Relaxed structures: Zn0.4375Cd0.5625Se/Cd0.625Mg0.375S on Zn0.625Cd0.375Se(001)

Each layer is strained to the substrate's lattice, and an alloy is one quasirandom cell.

Bulk Zn0.4375Cd0.5625Se, strained in its (001) plane (9 Cd, 16 Se and 7 Zn atoms), relaxed in r2SCAN+rVV10:
32
Lattice="8.235 0 0 0 8.235 0 0 0 12.0341" pbc="T T T"
Zn 0.04 0.038 0.676
Cd 4.075 0.042 0.697
Zn 0.036 4.081 0.693
Cd 4.069 4.066 0.69
Se 6.29 0.002 2.088
Se 6.285 4.119 2.114
Se 1.943 0.112 2.218
Se 1.936 3.997 2.248
Zn 1.99 2.035 3.722
Cd 6.233 2.045 3.735
Cd 2.005 6.187 3.72
Cd 6.247 6.194 3.729
Se 3.995 2.057 5.127
Se 0.118 1.943 5.295
Se 4.124 6.175 5.27
Se 0.009 6.292 5.43
Cd 4.071 0.049 6.843
Cd 0.043 4.075 6.82
Cd 4.062 4.068 6.834
Zn 0.041 0.041 6.85
Se 6.291 0.126 8.279
Se 1.938 0.004 8.411
Se 6.184 4.005 8.38
Se 2.036 4.121 8.513
Zn 2 2.038 9.815
Zn 6.255 2.038 9.81
Zn 1.987 6.203 9.822
Cd 6.252 6.21 9.808
Se 4.128 2.04 11.047
Se 4.007 6.184 11.174
Se 0.01 2.059 11.282
Se 0.12 6.177 11.406

Bulk Cd0.625Mg0.375S, strained in its (001) plane (10 Cd, 6 Mg and 16 S atoms), relaxed in r2SCAN+rVV10:
32
Lattice="8.235 0 0 0 8.235 0 0 0 11.4268" pbc="T T T"
Cd 4.138 0 0.662
Cd 8.228 0 0.683
Mg 4.118 4.117 0.682
Cd 8.213 4.117 0.692
S 2.07 0 2.139
S 2.111 4.117 2.078
S 6.103 4.117 2.105
S 6.178 0 2.172
Cd 2.079 2.077 3.602
Cd 6.153 2.08 3.611
Cd 2.079 6.157 3.602
Cd 6.153 6.154 3.611
S 4.116 2.061 5.127
S 8.233 2.123 5.058
S 8.233 6.112 5.058
S 4.116 6.174 5.127
Mg 4.122 0 6.454
Cd 8.2 0 6.457
Mg 4.13 4.118 6.465
Mg 8.22 4.117 6.469
S 2.11 0 7.821
S 2.059 4.117 7.759
S 6.101 0.001 7.907
S 6.175 4.119 7.85
Mg 6.17 2.07 9.232
Mg 6.172 6.168 9.231
Cd 2.087 2.077 9.27
Cd 2.088 6.157 9.27
S 8.18 2.059 10.628
S 8.181 6.176 10.628
S 4.192 2.124 10.689
S 4.194 6.111 10.689

A superlattice of the two layers (31 Cd, 7 Mg, 24 S, 24 Se and 10 Zn atoms), relaxed in r2SCAN:
96
Lattice="8.235 0 0 0 8.235 0 0 0 35.1972" pbc="T T T"
Zn 0.029 0.021 0.716
Cd 4.078 0.015 0.724
Zn 0.027 4.093 0.733
Cd 4.073 4.097 0.8
Se 6.283 8.232 2.125
Se 1.942 0.093 2.24
Se 6.298 4.116 2.181
Se 1.917 4.01 2.298
Zn 1.98 2.027 3.737
Cd 6.222 2.033 3.774
Cd 2.001 6.191 3.767
Cd 6.243 6.198 3.771
Se 3.979 2.05 5.15
Se 0.115 1.931 5.316
Se 4.121 6.17 5.307
Se 0.003 6.286 5.466
Cd 0.03 4.061 6.837
Zn 0.033 0.036 6.871
Cd 4.06 0.046 6.867
Cd 4.049 4.056 6.86
Se 6.285 0.126 8.289
Se 1.926 0.002 8.424
Se 6.175 4 8.4
Se 2.021 4.117 8.533
Zn 1.983 2.032 9.824
Zn 6.252 2.032 9.821
Zn 1.98 6.205 9.83
Cd 6.253 6.212 9.813
Se 4.117 2.017 11.034
Se 4.003 6.204 11.164
Se 0.001 2.047 11.294
Se 0.116 6.188 11.418
Zn 0.034 0.038 12.743
Cd 4.063 0.045 12.744
Zn 0.033 4.081 12.712
Cd 4.062 4.064 12.662
Se 6.273 0.009 14.141
Se 6.263 4.115 14.092
Se 1.955 3.995 14.234
Se 1.945 0.129 14.282
Cd 6.19 2.079 15.749
Cd 2.038 6.165 15.718
Cd 6.205 6.163 15.727
Zn 2.023 2.079 15.758
Se 4 2.125 17.211
Se 0.099 2.069 17.257
Se 4.119 6.118 17.316
Se 0.004 6.182 17.362
Cd 4.093 0.033 18.814
Mg 4.091 4.093 18.845
Cd 0.028 0.04 18.921
Cd 0.025 4.094 18.926
S 6.091 4.094 20.244
S 6.151 0.023 20.312
S 2.147 4.11 20.313
S 2.089 0.011 20.38
Cd 6.152 6.156 21.732
Cd 2.092 2.082 21.836
Cd 6.152 2.081 21.785
Cd 2.091 6.157 21.814
S 8.22 2.127 23.242
S 8.212 6.11 23.216
S 4.144 2.064 23.322
S 4.152 6.174 23.294
Mg 4.155 4.126 24.621
Mg 8.209 4.126 24.634
Mg 4.153 8.229 24.607
Cd 8.2 8.228 24.627
S 2.071 4.121 25.882
S 2.133 0 25.951
S 6.175 4.12 26.004
S 6.102 0 26.072
Cd 2.11 2.082 27.394
Mg 6.151 2.079 27.37
Cd 2.11 6.156 27.394
Mg 6.15 6.158 27.369
S 8.18 2.061 28.711
S 8.18 6.175 28.704
S 4.199 2.13 28.842
S 4.198 6.104 28.837
Cd 8.209 4.122 30.182
Cd 4.156 8.231 30.236
Cd 8.216 8.232 30.172
Mg 4.146 4.121 30.263
S 2.086 4.123 31.58
S 2.039 8.227 31.636
S 6.153 4.133 31.659
S 6.217 8.218 31.719
Cd 2.006 2.077 33.076
Cd 6.238 2.078 33.136
Cd 2.008 6.156 33.097
Cd 6.246 6.155 33.195
S 4.102 2.078 34.477
S 4.093 6.152 34.521
S 0.025 2.067 34.678
S 0.05 6.164 34.728
